Relaxed structures: R-3c Ga2O3(01-12) on P42/nmc ZrO2(001)

1 cell of Ga2O3(01-12) on 2 of ZrO2(001), with [01-1-1] along [110]; the film is strained by +2.0% and −4.4% in the plane and +1.5% along its normal. The learned potential PET-MAD placed the film on the substrate, for up to three pairs of terminations. DFT then relaxed up to 6 Å on each side of the interface, with the rest of the substrate held and the rest of the film rigid, and the same atoms of each slab alone.

The interface (20 Ga, 58 O and 14 Zr atoms), relaxed in r2SCAN+rVV10:
92
Lattice="3.5958 3.5958 0 -3.5958 3.5958 0 0 0 50.4" pbc="T T F"
O -1.817 3.603 7.206
O 1.779 3.603 7.206
Zr 1.781 1.804 8.153
Zr 1.781 5.4 8.153
O -0.016 1.808 9.091
O -0.016 5.404 9.091
O -1.815 3.605 9.823
O 1.781 3.605 9.823
Zr -0.019 3.597 10.793
Zr 3.577 3.597 10.793
O -0.007 1.799 11.798
O -0.007 5.395 11.798
O -1.8 3.596 12.403
O 1.796 3.596 12.403
Zr -1.798 1.798 13.413
Zr 1.798 1.798 13.413
O 0 1.798 14.454
O 0 5.394 14.454
O -1.798 3.596 14.972
O 1.798 3.596 14.972
Zr 0 0 16.013
Zr 0 3.596 16.013
O 0 1.798 17.054
O 0 5.394 17.054
O -1.798 3.596 17.573
O 1.798 3.596 17.573
Zr -1.798 1.798 18.614
Zr 1.798 1.798 18.614
O 0.012 1.751 19.612
O -0.013 5.484 19.633
O -1.77 3.585 20.207
O 1.732 3.694 20.27
Zr 0.021 0.033 21.158
Zr -0.03 3.68 21.309
O -0.539 5.512 22.133
O 0.003 1.802 22.165
O -1.995 3.458 22.977
O 1.28 3.847 23.109
Zr 1.552 1.838 23.668
Zr 1.514 5.481 24.304
O -0.475 6.039 24.78
O -0.087 1.834 24.854
O -1.874 3.201 26.126
O 0.768 4.339 26.25
Ga -0.079 2.603 26.599
Ga -0.078 6.126 26.645
O -0.33 0.822 27.39
O 1.805 2.227 27.36
Ga 1.547 4.183 28.127
Ga -2.072 4.156 28.167
O -0.317 3.412 28.472
O 0.784 5.922 28.499
O 0.885 1.006 29.933
O 1.958 3.522 29.906
Ga 0.132 2.761 30.24
Ga 0.111 6.368 30.255
O -1.566 2.491 31.036
O -0.149 4.666 31.034
Ga -1.85 4.401 31.82
Ga 1.758 4.389 31.821
O 0.994 2.561 32.149
O 3.512 3.635 32.147
O -1.415 3.749 33.592
O 1.101 4.827 33.591
Ga 0.339 2.997 33.919
Ga 0.349 6.583 33.921
O 0.067 1.297 34.711
O 2.246 2.712 34.713
Ga -1.619 4.608 35.506
Ga 1.965 4.62 35.504
O -2.383 2.78 35.833
O 0.135 3.853 35.832
O 1.32 1.45 37.276
O 2.399 3.968 37.276
Ga -3.038 3.216 37.603
Ga 0.568 3.206 37.606
O -1.131 2.931 38.398
O 0.286 5.112 38.396
Ga -1.409 4.84 39.183
Ga 2.194 4.834 39.184
O 0.349 0.492 39.539
O 1.443 2.997 39.539
O -0.947 4.178 40.916
O 1.531 5.294 40.916
Ga 0.829 3.41 41.33
Ga -2.833 3.476 41.33
O 0.454 1.738 42.154
O 2.686 3.102 42.153
Ga -1.315 1.625 42.752
Ga -1.021 4.927 42.75
O -1.898 3.34 43.183
O 0.693 4.344 43.182

The strained slab of R-3c Ga2O3(01-12) alone (20 Ga and 30 O atoms), relaxed in r2SCAN+rVV10:
50
Lattice="3.5958 3.5958 0 -3.5958 3.5958 0 0 0 30.24" pbc="T T F"
O -1.964 3.26 6.673
O 0.617 4.275 6.673
Ga -0.25 2.675 7.091
Ga 0.032 5.989 7.091
O -0.37 0.902 7.687
O 1.855 2.273 7.687
Ga 1.549 4.132 8.508
Ga -2.106 4.192 8.508
O -0.338 3.417 8.928
O 0.774 5.901 8.929
O 0.876 1.014 10.296
O 1.967 3.518 10.296
Ga 0.127 2.762 10.658
Ga 0.119 6.364 10.658
O -1.57 2.495 11.453
O -0.147 4.668 11.452
Ga -1.847 4.403 12.222
Ga 1.761 4.391 12.223
O 3.514 3.637 12.549
O 0.997 2.563 12.55
O -1.413 3.751 13.994
O 1.103 4.829 13.993
Ga 0.341 2.999 14.321
Ga 0.352 6.585 14.323
O 0.07 1.299 15.113
O 2.248 2.714 15.115
Ga -1.616 4.61 15.908
Ga 1.967 4.622 15.906
O -2.38 2.782 16.235
O 0.137 3.855 16.234
O 1.322 1.452 17.678
O 2.402 3.97 17.678
Ga -3.036 3.218 18.005
Ga 0.571 3.208 18.008
O -1.129 2.933 18.8
O 0.289 5.114 18.798
Ga -1.407 4.842 19.585
Ga 2.197 4.836 19.586
O 0.352 0.494 19.941
O 1.445 2.999 19.941
O -0.945 4.18 21.318
O 1.534 5.296 21.318
Ga 0.831 3.412 21.732
Ga -2.83 3.478 21.732
O 0.457 1.74 22.556
O 2.688 3.103 22.555
Ga -1.312 1.627 23.153
Ga -1.019 4.929 23.152
O -1.895 3.342 23.585
O 0.696 4.346 23.584
